Relaxed structures from a DFT study of interstitial F at the (114)[1-10] symmetric tilt grain boundary in C11b MoSi2

They can include metastable forms and reference structures, such as a clean host or a free molecule. Learned potentials proposed many of the starting structures, and made any amorphous part.

A slab (1 F, 48 Mo and 96 Si atoms, net moment 1.6 μB), relaxed in r2SCAN with the first 24 atoms held:
145
Lattice="6.792 -5.9819 0 6.792 5.9819 0 0 0 35.92" pbc="T T F"
Si 2.052 0.13 16.226
Si 6.58 0.13 16.226
Si 11.108 0.13 16.226
Si 6.548 -2.53 16.537
Si 4.284 3.452 16.537
Si 8.812 3.452 16.537
Mo 6.553 -5.111 17.121
Mo 4.289 0.871 17.121
Mo 8.817 0.871 17.121
Si 4.532 -1.551 17.494
Si 9.06 -1.551 17.494
Si 6.796 4.431 17.494
Si 7.612 -3.339 18.455
Si 5.348 2.643 18.455
Si 9.876 2.643 18.455
Mo 2.321 -0.945 18.718
Mo 6.849 -0.945 18.718
Mo 11.377 -0.945 18.718
Si 2.659 1.523 19.21
Si 7.187 1.523 19.21
Si 11.715 1.523 19.21
Si 4.719 -1.729 19.872
Si 9.247 -1.729 19.872
Si 6.983 4.253 19.872
Si 4.021 -2.664 6.495
Si 8.549 -2.664 6.495
Si 6.285 3.318 6.495
Mo 2.046 0.941 6.883
Mo 6.574 0.941 6.883
Mo 11.102 0.941 6.883
Si 1.989 -1.564 7.261
Si 6.517 -1.564 7.262
Si 11.045 -1.564 7.262
Si 6.567 -4.23 7.659
Si 4.303 1.752 7.659
Si 8.831 1.751 7.659
Mo 4.311 -0.801 8.266
Mo 8.839 -0.801 8.266
Mo 6.575 5.181 8.266
Si 4.335 -3.384 8.798
Si 8.863 -3.384 8.798
Si 6.599 2.598 8.798
Si 2.05 0.057 9.235
Si 6.578 0.057 9.235
Si 11.106 0.057 9.235
Mo 6.578 -2.504 9.714
Mo 4.314 3.478 9.714
Mo 8.842 3.478 9.714
Si 6.58 -5.055 10.209
Si 4.316 0.927 10.209
Si 8.844 0.927 10.209
Si 4.318 -1.641 10.687
Si 8.846 -1.641 10.687
Si 6.582 4.341 10.687
Mo 2.05 1.774 11.224
Mo 6.578 1.774 11.224
Mo 11.106 1.774 11.224
Si 2.053 -0.785 11.707
Si 6.58 -0.785 11.707
Si 11.108 -0.785 11.707
Si 6.58 -3.359 12.182
Si 4.316 2.623 12.182
Si 8.844 2.623 12.182
Mo 4.315 0.063 12.678
Mo 8.843 0.063 12.678
Mo 13.371 0.063 12.678
Si 4.314 -2.508 13.21
Si 8.842 -2.508 13.21
Si 6.578 3.474 13.21
Si 2.051 0.905 13.679
Si 6.579 0.905 13.679
Si 11.107 0.905 13.679
Mo 2.054 -1.634 14.178
Mo 6.582 -1.634 14.178
Mo 11.11 -1.634 14.178
Si 6.581 -4.227 14.678
Si 4.317 1.755 14.678
Si 8.845 1.755 14.678
Si 4.311 -0.773 15.113
Si 8.839 -0.773 15.113
Si 6.575 5.209 15.113
Mo 4.327 -3.341 15.626
Mo 8.855 -3.341 15.626
Mo 6.591 2.641 15.626
Mo 7.046 -5.199 20.282
Mo 4.782 0.784 20.283
Mo 9.309 0.784 20.283
Si 6.971 -2.632 20.781
Si 4.708 3.349 20.782
Si 9.235 3.349 20.783
Si 2.488 -0.047 21.237
Si 7.016 -0.046 21.238
Si 11.544 -0.048 21.236
Mo 4.738 -3.474 21.731
Mo 9.266 -3.474 21.732
Mo 7.002 2.509 21.735
Si 4.745 -0.903 22.273
Si 9.273 -0.902 22.273
Si 7.009 5.079 22.274
Si 7.003 -4.333 22.711
Si 4.739 1.649 22.715
Si 9.267 1.65 22.714
Mo 2.485 -1.77 23.215
Mo 7.013 -1.769 23.211
Mo 11.542 -1.771 23.215
Si 2.479 0.788 23.737
Si 7.007 0.791 23.744
Si 11.537 0.788 23.734
Si 4.745 -2.628 24.198
Si 9.277 -2.627 24.199
Si 7.011 3.356 24.207
Mo 0.218 -0.059 24.687
Mo 4.743 -0.059 24.688
Mo 9.276 -0.058 24.687
Si 7.013 -3.472 25.218
Si 4.748 2.509 25.234
Si 9.273 2.512 25.235
Si 2.475 -0.901 25.713
Si 7.011 -0.901 25.709
Si 11.542 -0.902 25.708
Mo 2.482 1.648 26.19
Mo 7.01 1.649 26.203
Mo 11.537 1.646 26.188
Si 4.746 -1.777 26.678
Si 9.269 -1.774 26.679
Si 7.013 4.217 26.695
Si 7.008 -5.198 27.133
Si 4.746 0.765 27.119
Si 9.305 0.765 27.119
Mo 7.009 -2.631 27.607
Mo 4.74 3.342 27.654
Mo 9.277 3.346 27.652
Si 6.998 -0.098 28.245
Si 2.466 -0.056 28.273
Si 11.539 -0.046 28.283
Si 4.745 -3.432 28.615
Si 9.236 -3.427 28.635
Si 6.959 2.617 28.712
Mo 4.729 -0.9 29.029
Mo 9.282 -0.905 29.026
Mo 7 5.117 28.996
Si 4.67 1.482 29.428
Si 8.951 1.46 29.414
Si 6.929 -4.402 29.576
F 6.95 -3.827 31.094

A slab (1 F, 48 Mo and 96 Si atoms, net moment 1.8 μB), relaxed in r2SCAN with the first 24 atoms held:
145
Lattice="6.792 -5.9819 0 6.792 5.9819 0 0 0 35.92" pbc="T T F"
Si 2.052 0.13 16.226
Si 6.58 0.13 16.226
Si 11.108 0.13 16.226
Si 6.548 -2.53 16.537
Si 4.284 3.452 16.537
Si 8.812 3.452 16.537
Mo 6.553 -5.111 17.121
Mo 4.289 0.871 17.121
Mo 8.817 0.871 17.121
Si 4.532 -1.551 17.494
Si 9.06 -1.551 17.494
Si 6.796 4.431 17.494
Si 7.612 -3.339 18.455
Si 5.348 2.643 18.455
Si 9.876 2.643 18.455
Mo 2.321 -0.945 18.718
Mo 6.849 -0.945 18.718
Mo 11.377 -0.945 18.718
Si 2.659 1.523 19.21
Si 7.187 1.523 19.21
Si 11.715 1.523 19.21
Si 4.719 -1.729 19.872
Si 9.247 -1.729 19.872
Si 6.983 4.253 19.872
Si 4.021 -2.664 6.495
Si 8.549 -2.664 6.495
Si 6.285 3.318 6.495
Mo 2.046 0.941 6.883
Mo 6.574 0.941 6.883
Mo 11.102 0.941 6.883
Si 1.989 -1.564 7.262
Si 6.517 -1.564 7.262
Si 11.045 -1.564 7.262
Si 6.567 -4.23 7.659
Si 4.303 1.751 7.659
Si 8.831 1.751 7.659
Mo 4.311 -0.801 8.266
Mo 8.839 -0.801 8.266
Mo 6.575 5.181 8.266
Si 4.335 -3.384 8.798
Si 8.863 -3.384 8.798
Si 6.599 2.598 8.798
Si 2.05 0.057 9.235
Si 6.578 0.057 9.235
Si 11.106 0.057 9.235
Mo 6.578 -2.504 9.715
Mo 4.314 3.478 9.715
Mo 8.842 3.478 9.715
Si 6.58 -5.055 10.209
Si 4.316 0.927 10.209
Si 8.844 0.927 10.209
Si 4.318 -1.641 10.687
Si 8.846 -1.641 10.687
Si 6.582 4.341 10.687
Mo 2.05 1.774 11.224
Mo 6.578 1.774 11.224
Mo 11.106 1.774 11.224
Si 2.053 -0.785 11.707
Si 6.58 -0.785 11.707
Si 11.108 -0.785 11.707
Si 6.58 -3.359 12.182
Si 4.316 2.623 12.182
Si 8.844 2.623 12.182
Mo 4.315 0.063 12.678
Mo 8.843 0.063 12.678
Mo 13.371 0.063 12.678
Si 4.314 -2.508 13.21
Si 8.842 -2.508 13.21
Si 6.578 3.474 13.21
Si 2.051 0.905 13.679
Si 6.579 0.905 13.679
Si 11.107 0.905 13.679
Mo 2.054 -1.634 14.178
Mo 6.582 -1.634 14.178
Mo 11.11 -1.634 14.178
Si 6.581 -4.227 14.678
Si 4.317 1.755 14.678
Si 8.845 1.755 14.678
Si 4.311 -0.773 15.113
Si 8.839 -0.773 15.113
Si 6.575 5.209 15.113
Mo 4.327 -3.341 15.626
Mo 8.854 -3.341 15.626
Mo 6.59 2.641 15.626
Mo 7.045 -5.198 20.283
Mo 4.781 0.784 20.282
Mo 9.309 0.783 20.28
Si 6.971 -2.633 20.783
Si 4.707 3.349 20.782
Si 9.235 3.349 20.781
Si 2.488 -0.046 21.236
Si 7.016 -0.047 21.236
Si 11.544 -0.046 21.237
Mo 4.738 -3.474 21.734
Mo 9.266 -3.473 21.734
Mo 7.002 2.508 21.732
Si 4.745 -0.902 22.273
Si 9.273 -0.902 22.274
Si 7.009 5.08 22.273
Si 7.003 -4.332 22.715
Si 9.267 1.647 22.711
Si 4.739 1.65 22.714
Mo 2.485 -1.771 23.211
Mo 7.012 -1.77 23.215
Mo 11.542 -1.769 23.214
Si 2.479 0.787 23.735
Si 7.007 0.788 23.735
Si 11.536 0.789 23.739
Si 4.748 -2.626 24.201
Si 9.274 -2.623 24.205
Si 7.01 3.354 24.198
Mo 0.215 -0.058 24.688
Mo 4.747 -0.057 24.688
Mo 9.272 -0.059 24.683
Si 7.011 -3.469 25.235
Si 4.746 2.513 25.232
Si 9.275 2.507 25.218
Si 2.483 -0.902 25.708
Si 7.011 -0.902 25.709
Si 11.534 -0.904 25.71
Mo 2.482 1.649 26.187
Mo 7.011 1.644 26.193
Mo 11.534 1.646 26.2
Si 4.744 -1.774 26.683
Si 9.28 -1.746 26.712
Si 7.006 4.204 26.676
Si 7.024 -5.217 27.117
Si 4.773 0.766 27.121
Si 9.272 0.772 27.126
Mo 4.739 3.347 27.643
Mo 9.268 3.345 27.609
Mo 7.018 -2.631 27.652
Si 2.473 -0.099 28.247
Si 7.011 -0.061 28.301
Si 11.521 -0.079 28.273
Si 9.214 -3.438 28.616
Si 6.983 2.563 28.642
Si 4.689 -3.407 28.664
Mo 4.753 -0.897 29.035
Mo 7.002 5.084 29.027
Mo 9.273 -0.916 29.149
Si 6.804 -4.495 29.428
Si 4.43 1.477 29.427
Si 9.125 1.517 29.446
F 9.443 -1.567 30.944

A slab (1 F, 48 Mo and 96 Si atoms, net moment 1.8 μB), relaxed in r2SCAN with the first 24 atoms held:
145
Lattice="6.792 -5.9819 0 6.792 5.9819 0 0 0 35.92" pbc="T T F"
Si 2.052 0.13 16.226
Si 6.58 0.13 16.226
Si 11.108 0.13 16.226
Si 6.548 -2.53 16.537
Si 4.284 3.452 16.537
Si 8.812 3.452 16.537
Mo 6.553 -5.111 17.121
Mo 4.289 0.871 17.121
Mo 8.817 0.871 17.121
Si 4.532 -1.551 17.494
Si 9.06 -1.551 17.494
Si 6.796 4.431 17.494
Si 7.612 -3.339 18.455
Si 5.348 2.643 18.455
Si 9.876 2.643 18.455
Mo 2.321 -0.945 18.718
Mo 6.849 -0.945 18.718
Mo 11.377 -0.945 18.718
Si 2.659 1.523 19.21
Si 7.187 1.523 19.21
Si 11.715 1.523 19.21
Si 4.719 -1.729 19.872
Si 9.247 -1.729 19.872
Si 6.983 4.253 19.872
F 1.873 0.264 4.97
Si 4.499 -2.67 6.489
Si 8.977 -2.639 6.476
Si 6.878 3.304 6.49
Mo 2.049 0.912 6.766
Mo 6.57 0.93 6.881
Mo 11.112 0.929 6.887
Si 6.628 -1.579 7.247
Si 2.105 -1.609 7.295
Si 11.131 -1.589 7.269
Si 6.594 -4.23 7.641
Si 4.312 1.77 7.614
Si 8.85 1.732 7.67
Mo 4.306 -0.802 8.255
Mo 8.846 -0.806 8.298
Mo 6.584 5.176 8.264
Si 4.3 -3.39 8.801
Si 8.842 -3.384 8.794
Si 6.551 2.592 8.798
Si 2.044 0.081 9.203
Si 6.58 0.054 9.232
Si 11.11 0.051 9.238
Mo 6.581 -2.507 9.707
Mo 4.312 3.473 9.713
Mo 8.841 3.478 9.721
Si 6.581 -5.057 10.207
Si 4.311 0.926 10.208
Si 8.84 0.927 10.21
Si 4.312 -1.64 10.681
Si 8.84 -1.645 10.697
Si 6.578 4.342 10.684
Mo 2.052 1.773 11.231
Mo 6.578 1.774 11.226
Mo 11.11 1.773 11.227
Si 2.05 -0.782 11.701
Si 6.576 -0.787 11.705
Si 11.106 -0.787 11.708
Si 6.579 -3.36 12.181
Si 4.316 2.621 12.184
Si 8.844 2.62 12.184
Mo 4.315 0.062 12.678
Mo 8.842 0.061 12.682
Mo 13.37 0.062 12.679
Si 4.314 -2.508 13.208
Si 8.842 -2.511 13.212
Si 6.578 3.474 13.209
Si 2.049 0.906 13.678
Si 6.577 0.905 13.679
Si 11.105 0.905 13.679
Mo 2.054 -1.634 14.179
Mo 6.581 -1.635 14.179
Mo 11.11 -1.635 14.18
Si 6.581 -4.227 14.677
Si 4.317 1.754 14.678
Si 8.845 1.755 14.678
Si 4.311 -0.774 15.113
Si 8.838 -0.774 15.114
Si 6.575 5.208 15.113
Mo 4.327 -3.341 15.627
Mo 8.854 -3.342 15.63
Mo 6.59 2.64 15.628
Mo 7.045 -5.198 20.284
Mo 4.781 0.784 20.284
Mo 9.309 0.784 20.284
Si 6.971 -2.632 20.782
Si 4.707 3.35 20.782
Si 9.235 3.35 20.782
Si 2.488 -0.047 21.236
Si 7.016 -0.047 21.236
Si 11.544 -0.047 21.236
Mo 4.738 -3.473 21.735
Mo 9.266 -3.473 21.735
Mo 7.002 2.509 21.735
Si 4.745 -0.902 22.273
Si 9.273 -0.902 22.273
Si 7.009 5.08 22.273
Si 7.003 -4.332 22.713
Si 4.739 1.65 22.713
Si 9.267 1.65 22.713
Mo 2.485 -1.769 23.215
Mo 7.013 -1.769 23.215
Mo 11.541 -1.769 23.215
Si 2.479 0.79 23.738
Si 7.007 0.79 23.738
Si 11.536 0.79 23.738
Si 4.747 -2.626 24.2
Si 9.275 -2.626 24.2
Si 7.011 3.356 24.2
Mo 0.217 -0.057 24.69
Mo 4.745 -0.057 24.69
Mo 9.273 -0.057 24.69
Si 7.012 -3.47 25.229
Si 4.748 2.512 25.229
Si 9.277 2.512 25.229
Si 2.482 -0.901 25.708
Si 7.01 -0.901 25.708
Si 11.538 -0.901 25.708
Mo 2.482 1.649 26.193
Mo 7.01 1.649 26.193
Mo 11.538 1.649 26.193
Si 4.745 -1.772 26.679
Si 9.273 -1.772 26.679
Si 7.009 4.21 26.679
Si 7.031 -5.211 27.121
Si 4.767 0.771 27.121
Si 9.295 0.771 27.121
Mo 7.006 -2.631 27.64
Mo 4.742 3.351 27.64
Mo 9.27 3.351 27.64
Si 2.47 -0.079 28.256
Si 6.998 -0.079 28.256
Si 11.526 -0.079 28.256
Si 4.682 -3.392 28.651
Si 9.21 -3.392 28.651
Si 6.946 2.59 28.651
Mo 4.742 -0.886 29.031
Mo 9.27 -0.886 29.031
Mo 7.006 5.096 29.031
Si 6.708 -4.49 29.423
Si 4.444 1.492 29.423
Si 8.972 1.492 29.423

A slab (48 Mo and 96 Si atoms, net moment 1.8 μB), relaxed in r2SCAN with the first 24 atoms held:
144
Lattice="6.792 -5.9819 0 6.792 5.9819 0 0 0 35.92" pbc="T T F"
Si 2.052 0.13 16.226
Si 6.58 0.13 16.226
Si 11.108 0.13 16.226
Si 6.548 -2.53 16.537
Si 4.284 3.452 16.537
Si 8.812 3.452 16.537
Mo 6.553 -5.111 17.121
Mo 4.289 0.871 17.121
Mo 8.817 0.871 17.121
Si 4.532 -1.551 17.494
Si 9.06 -1.551 17.494
Si 6.796 4.431 17.494
Si 7.612 -3.339 18.455
Si 5.348 2.643 18.455
Si 9.876 2.643 18.455
Mo 2.321 -0.945 18.718
Mo 6.849 -0.945 18.718
Mo 11.377 -0.945 18.718
Si 2.659 1.523 19.21
Si 7.187 1.523 19.21
Si 11.715 1.523 19.21
Si 4.719 -1.729 19.872
Si 9.247 -1.729 19.872
Si 6.983 4.253 19.872
Si 4.611 -2.664 6.496
Si 9.141 -2.664 6.496
Si 6.879 3.317 6.496
Mo 2.053 0.941 6.884
Mo 6.581 0.941 6.883
Mo 11.109 0.941 6.883
Si 2.114 -1.563 7.26
Si 6.641 -1.563 7.26
Si 11.169 -1.563 7.261
Si 6.59 -4.23 7.659
Si 4.326 1.752 7.66
Si 8.854 1.751 7.66
Mo 4.318 -0.801 8.268
Mo 8.846 -0.801 8.268
Mo 6.582 5.181 8.268
Si 4.293 -3.384 8.798
Si 8.821 -3.385 8.799
Si 6.556 2.598 8.798
Si 2.051 0.056 9.235
Si 6.579 0.056 9.235
Si 11.107 0.056 9.235
Mo 6.578 -2.504 9.714
Mo 4.314 3.478 9.714
Mo 8.842 3.478 9.714
Si 6.577 -5.055 10.209
Si 4.313 0.927 10.209
Si 8.841 0.927 10.209
Si 4.312 -1.641 10.687
Si 8.84 -1.641 10.688
Si 6.576 4.341 10.687
Mo 2.052 1.774 11.225
Mo 6.58 1.774 11.225
Mo 11.108 1.774 11.225
Si 2.049 -0.785 11.707
Si 6.577 -0.785 11.707
Si 11.105 -0.785 11.707
Si 6.58 -3.359 12.182
Si 4.316 2.623 12.182
Si 8.844 2.623 12.182
Mo 4.314 0.063 12.679
Mo 8.842 0.063 12.679
Mo 13.37 0.063 12.679
Si 4.314 -2.508 13.211
Si 8.842 -2.508 13.211
Si 6.578 3.474 13.211
Si 2.049 0.905 13.679
Si 6.577 0.905 13.679
Si 11.105 0.905 13.679
Mo 2.054 -1.635 14.179
Mo 6.581 -1.635 14.179
Mo 11.11 -1.635 14.179
Si 6.581 -4.227 14.678
Si 4.317 1.755 14.678
Si 8.845 1.755 14.678
Si 4.311 -0.773 15.113
Si 8.839 -0.773 15.113
Si 6.575 5.208 15.113
Mo 4.327 -3.341 15.627
Mo 8.855 -3.341 15.627
Mo 6.591 2.64 15.626
Mo 7.045 -5.198 20.284
Mo 4.781 0.784 20.284
Mo 9.309 0.784 20.284
Si 6.971 -2.632 20.782
Si 4.707 3.349 20.782
Si 9.235 3.349 20.782
Si 2.488 -0.047 21.236
Si 7.016 -0.047 21.236
Si 11.544 -0.047 21.236
Mo 4.738 -3.473 21.734
Mo 9.266 -3.473 21.734
Mo 7.002 2.509 21.734
Si 4.745 -0.902 22.273
Si 9.273 -0.902 22.273
Si 7.009 5.08 22.273
Si 7.003 -4.332 22.713
Si 4.739 1.65 22.713
Si 9.267 1.65 22.713
Mo 2.486 -1.769 23.214
Mo 7.013 -1.769 23.214
Mo 11.541 -1.769 23.214
Si 2.48 0.79 23.738
Si 7.008 0.79 23.738
Si 11.536 0.79 23.738
Si 4.748 -2.625 24.2
Si 9.275 -2.625 24.2
Si 7.011 3.357 24.2
Mo 0.217 -0.057 24.69
Mo 4.745 -0.057 24.69
Mo 9.273 -0.057 24.69
Si 7.013 -3.47 25.229
Si 4.749 2.512 25.229
Si 9.277 2.512 25.229
Si 2.482 -0.901 25.708
Si 7.01 -0.901 25.708
Si 11.538 -0.901 25.708
Mo 2.482 1.649 26.193
Mo 7.01 1.649 26.193
Mo 11.538 1.649 26.193
Si 4.745 -1.772 26.679
Si 9.273 -1.772 26.679
Si 7.009 4.21 26.679
Si 7.031 -5.211 27.121
Si 4.767 0.771 27.121
Si 9.295 0.771 27.121
Mo 7.006 -2.631 27.64
Mo 4.742 3.351 27.64
Mo 9.27 3.351 27.64
Si 2.47 -0.079 28.255
Si 6.998 -0.079 28.255
Si 11.526 -0.079 28.255
Si 4.682 -3.392 28.651
Si 9.21 -3.392 28.651
Si 6.946 2.59 28.651
Mo 4.742 -0.885 29.031
Mo 9.27 -0.885 29.031
Mo 7.006 5.096 29.031
Si 6.707 -4.49 29.423
Si 4.444 1.492 29.423
Si 8.972 1.492 29.423

A slab (1 F, 48 Mo and 96 Si atoms, net moment 1 μB), relaxed in r2SCAN with the first 24 atoms held:
145
Lattice="6.792 -5.9819 0 6.792 5.9819 0 0 0 35.92" pbc="T T F"
Si 2.052 0.13 16.226
Si 6.58 0.13 16.226
Si 11.108 0.13 16.226
Si 6.548 -2.53 16.537
Si 4.284 3.452 16.537
Si 8.812 3.452 16.537
Mo 6.553 -5.111 17.121
Mo 4.289 0.871 17.121
Mo 8.817 0.871 17.121
Si 4.532 -1.551 17.494
Si 9.06 -1.551 17.494
Si 6.796 4.431 17.494
Si 7.612 -3.339 18.455
Si 5.348 2.643 18.455
Si 9.876 2.643 18.455
Mo 2.321 -0.945 18.718
Mo 6.849 -0.945 18.718
Mo 11.377 -0.945 18.718
Si 2.659 1.523 19.21
Si 7.187 1.523 19.21
Si 11.715 1.523 19.21
Si 4.719 -1.729 19.872
Si 9.247 -1.729 19.872
Si 6.983 4.253 19.872
F 6.579 -1.984 5.654
Si 3.906 -2.673 6.536
Si 9.252 -2.674 6.538
Si 6.578 3.335 6.47
Mo 2.01 0.958 6.887
Mo 6.578 0.989 6.88
Mo 11.147 0.959 6.886
Si 1.98 -1.518 7.243
Si 6.579 -1.505 7.242
Si 11.177 -1.517 7.242
Si 6.578 -4.301 7.74
Si 4.314 1.733 7.661
Si 8.842 1.735 7.659
Mo 4.332 -0.814 8.267
Mo 8.825 -0.813 8.266
Mo 6.579 5.161 8.277
Si 4.363 -3.387 8.802
Si 8.793 -3.388 8.802
Si 6.578 2.599 8.8
Si 2.07 0.064 9.235
Si 11.088 0.064 9.234
Si 6.579 0.067 9.25
Mo 6.578 -2.512 9.689
Mo 4.309 3.482 9.71
Mo 8.846 3.482 9.71
Si 6.578 -5.064 10.231
Si 4.313 0.934 10.205
Si 8.844 0.935 10.205
Si 4.315 -1.637 10.681
Si 8.843 -1.636 10.681
Si 6.578 4.332 10.694
Mo 2.05 1.776 11.226
Mo 6.579 1.773 11.229
Mo 11.109 1.776 11.226
Si 2.054 -0.786 11.709
Si 6.579 -0.786 11.707
Si 11.104 -0.786 11.709
Si 6.58 -3.359 12.182
Si 4.316 2.623 12.179
Si 8.844 2.623 12.18
Mo 4.315 0.062 12.678
Mo 8.842 0.062 12.678
Mo 13.37 0.062 12.681
Si 4.314 -2.508 13.21
Si 8.842 -2.508 13.21
Si 6.578 3.473 13.213
Si 2.051 0.905 13.68
Si 6.578 0.904 13.679
Si 11.105 0.905 13.68
Mo 2.054 -1.634 14.178
Mo 6.581 -1.634 14.176
Mo 11.109 -1.634 14.178
Si 6.581 -4.227 14.679
Si 4.317 1.755 14.678
Si 8.845 1.755 14.678
Si 4.311 -0.773 15.114
Si 8.839 -0.773 15.114
Si 6.575 5.208 15.116
Mo 4.326 -3.341 15.627
Mo 8.854 -3.341 15.627
Mo 6.59 2.64 15.627
Mo 7.046 -5.198 20.284
Mo 4.782 0.784 20.284
Mo 9.31 0.784 20.284
Si 6.971 -2.632 20.782
Si 4.707 3.35 20.782
Si 9.236 3.35 20.782
Si 2.488 -0.047 21.236
Si 7.016 -0.047 21.236
Si 11.544 -0.047 21.236
Mo 4.738 -3.473 21.734
Mo 9.266 -3.473 21.734
Mo 7.002 2.509 21.734
Si 4.746 -0.902 22.273
Si 9.274 -0.902 22.273
Si 7.01 5.08 22.273
Si 7.003 -4.332 22.713
Si 4.739 1.65 22.713
Si 9.267 1.65 22.713
Mo 2.486 -1.769 23.214
Mo 7.014 -1.769 23.214
Mo 11.542 -1.769 23.214
Si 2.48 0.79 23.738
Si 7.008 0.79 23.738
Si 11.536 0.79 23.738
Si 4.748 -2.625 24.2
Si 9.276 -2.625 24.2
Si 7.012 3.357 24.2
Mo 0.217 -0.057 24.69
Mo 4.745 -0.057 24.69
Mo 9.273 -0.057 24.69
Si 7.013 -3.47 25.229
Si 4.749 2.512 25.229
Si 9.277 2.512 25.229
Si 2.482 -0.901 25.708
Si 7.01 -0.901 25.708
Si 11.538 -0.901 25.708
Mo 2.482 1.649 26.193
Mo 7.01 1.649 26.193
Mo 11.538 1.649 26.193
Si 4.745 -1.772 26.679
Si 9.273 -1.772 26.679
Si 7.009 4.21 26.679
Si 7.031 -5.211 27.121
Si 4.767 0.771 27.121
Si 9.295 0.771 27.121
Mo 7.006 -2.631 27.64
Mo 4.742 3.351 27.64
Mo 9.27 3.351 27.64
Si 2.47 -0.079 28.255
Si 6.998 -0.079 28.255
Si 11.526 -0.079 28.255
Si 4.682 -3.392 28.651
Si 9.21 -3.392 28.651
Si 6.946 2.59 28.651
Mo 4.743 -0.885 29.031
Mo 9.27 -0.885 29.031
Mo 7.007 5.096 29.031
Si 6.708 -4.49 29.423
Si 4.444 1.492 29.423
Si 8.972 1.492 29.423

A slab (48 Mo and 96 Si atoms, net moment 0.1 μB), relaxed in r2SCAN with the first 24 atoms held:
144
Lattice="6.792 -5.9819 0 6.792 5.9819 0 0 0 35.92" pbc="T T F"
Si 2.052 0.13 16.226
Si 6.58 0.13 16.226
Si 11.108 0.13 16.226
Si 6.548 -2.53 16.537
Si 4.284 3.452 16.537
Si 8.812 3.452 16.537
Mo 6.553 -5.111 17.121
Mo 4.289 0.871 17.121
Mo 8.817 0.871 17.121
Si 4.532 -1.551 17.494
Si 9.06 -1.551 17.494
Si 6.796 4.431 17.494
Si 7.612 -3.339 18.455
Si 5.348 2.643 18.455
Si 9.876 2.643 18.455
Mo 2.321 -0.945 18.718
Mo 6.849 -0.945 18.718
Mo 11.377 -0.945 18.718
Si 2.659 1.523 19.21
Si 7.187 1.523 19.21
Si 11.715 1.523 19.21
Si 4.719 -1.729 19.872
Si 9.247 -1.729 19.872
Si 6.983 4.253 19.872
Si 4.013 -2.665 6.495
Si 8.539 -2.666 6.495
Si 6.279 3.319 6.495
Mo 2.044 0.94 6.883
Mo 6.573 0.942 6.883
Mo 11.1 0.941 6.883
Si 1.985 -1.564 7.262
Si 6.515 -1.562 7.262
Si 11.042 -1.564 7.262
Si 6.564 -4.232 7.661
Si 4.301 1.751 7.66
Si 8.829 1.752 7.66
Mo 4.309 -0.802 8.266
Mo 8.837 -0.802 8.266
Mo 6.573 5.181 8.267
Si 4.334 -3.384 8.798
Si 8.862 -3.385 8.798
Si 6.598 2.598 8.798
Si 2.049 0.056 9.236
Si 6.577 0.057 9.235
Si 11.105 0.057 9.236
Mo 6.577 -2.504 9.715
Mo 4.313 3.478 9.715
Mo 8.841 3.478 9.715
Si 6.579 -5.055 10.209
Si 4.315 0.927 10.209
Si 8.843 0.927 10.209
Si 4.317 -1.641 10.687
Si 8.845 -1.641 10.687
Si 6.581 4.341 10.687
Mo 2.05 1.774 11.224
Mo 6.577 1.774 11.224
Mo 11.105 1.774 11.224
Si 2.052 -0.785 11.707
Si 6.58 -0.785 11.707
Si 11.108 -0.785 11.707
Si 6.579 -3.359 12.182
Si 4.315 2.623 12.182
Si 8.843 2.623 12.182
Mo 4.314 0.063 12.678
Mo 8.842 0.063 12.678
Mo 13.37 0.063 12.679
Si 4.314 -2.508 13.21
Si 8.842 -2.508 13.21
Si 6.578 3.474 13.21
Si 2.05 0.905 13.679
Si 6.578 0.905 13.679
Si 11.106 0.905 13.679
Mo 2.054 -1.634 14.179
Mo 6.581 -1.634 14.178
Mo 11.109 -1.635 14.179
Si 6.581 -4.227 14.678
Si 4.317 1.755 14.678
Si 8.845 1.755 14.678
Si 4.311 -0.773 15.113
Si 8.839 -0.773 15.113
Si 6.575 5.208 15.113
Mo 4.326 -3.341 15.626
Mo 8.854 -3.342 15.626
Mo 6.59 2.64 15.626
Mo 7.045 -5.198 20.284
Mo 4.781 0.784 20.284
Mo 9.309 0.784 20.284
Si 6.971 -2.632 20.782
Si 4.707 3.35 20.782
Si 9.235 3.35 20.782
Si 2.488 -0.047 21.236
Si 7.016 -0.047 21.236
Si 11.544 -0.047 21.236
Mo 4.738 -3.473 21.734
Mo 9.266 -3.473 21.734
Mo 7.002 2.509 21.734
Si 4.745 -0.902 22.273
Si 9.273 -0.902 22.273
Si 7.009 5.08 22.273
Si 7.003 -4.332 22.713
Si 4.739 1.65 22.713
Si 9.267 1.65 22.713
Mo 2.485 -1.769 23.214
Mo 7.013 -1.769 23.214
Mo 11.541 -1.769 23.214
Si 2.479 0.79 23.738
Si 7.007 0.79 23.738
Si 11.536 0.79 23.738
Si 4.747 -2.625 24.2
Si 9.275 -2.625 24.2
Si 7.011 3.357 24.2
Mo 0.217 -0.057 24.69
Mo 4.745 -0.057 24.69
Mo 9.273 -0.057 24.69
Si 7.013 -3.47 25.229
Si 4.749 2.512 25.229
Si 9.277 2.512 25.229
Si 2.482 -0.901 25.708
Si 7.01 -0.901 25.708
Si 11.538 -0.901 25.708
Mo 2.482 1.649 26.193
Mo 7.01 1.649 26.193
Mo 11.538 1.649 26.193
Si 4.745 -1.771 26.679
Si 9.273 -1.771 26.679
Si 7.009 4.21 26.679
Si 7.031 -5.211 27.121
Si 4.767 0.771 27.121
Si 9.295 0.771 27.121
Mo 7.006 -2.631 27.639
Mo 4.742 3.351 27.639
Mo 9.27 3.351 27.639
Si 2.47 -0.079 28.255
Si 6.998 -0.079 28.255
Si 11.526 -0.079 28.255
Si 4.682 -3.392 28.651
Si 9.21 -3.392 28.651
Si 6.946 2.59 28.651
Mo 4.742 -0.885 29.031
Mo 9.27 -0.885 29.031
Mo 7.006 5.096 29.031
Si 6.707 -4.49 29.423
Si 4.444 1.492 29.423
Si 8.972 1.492 29.423
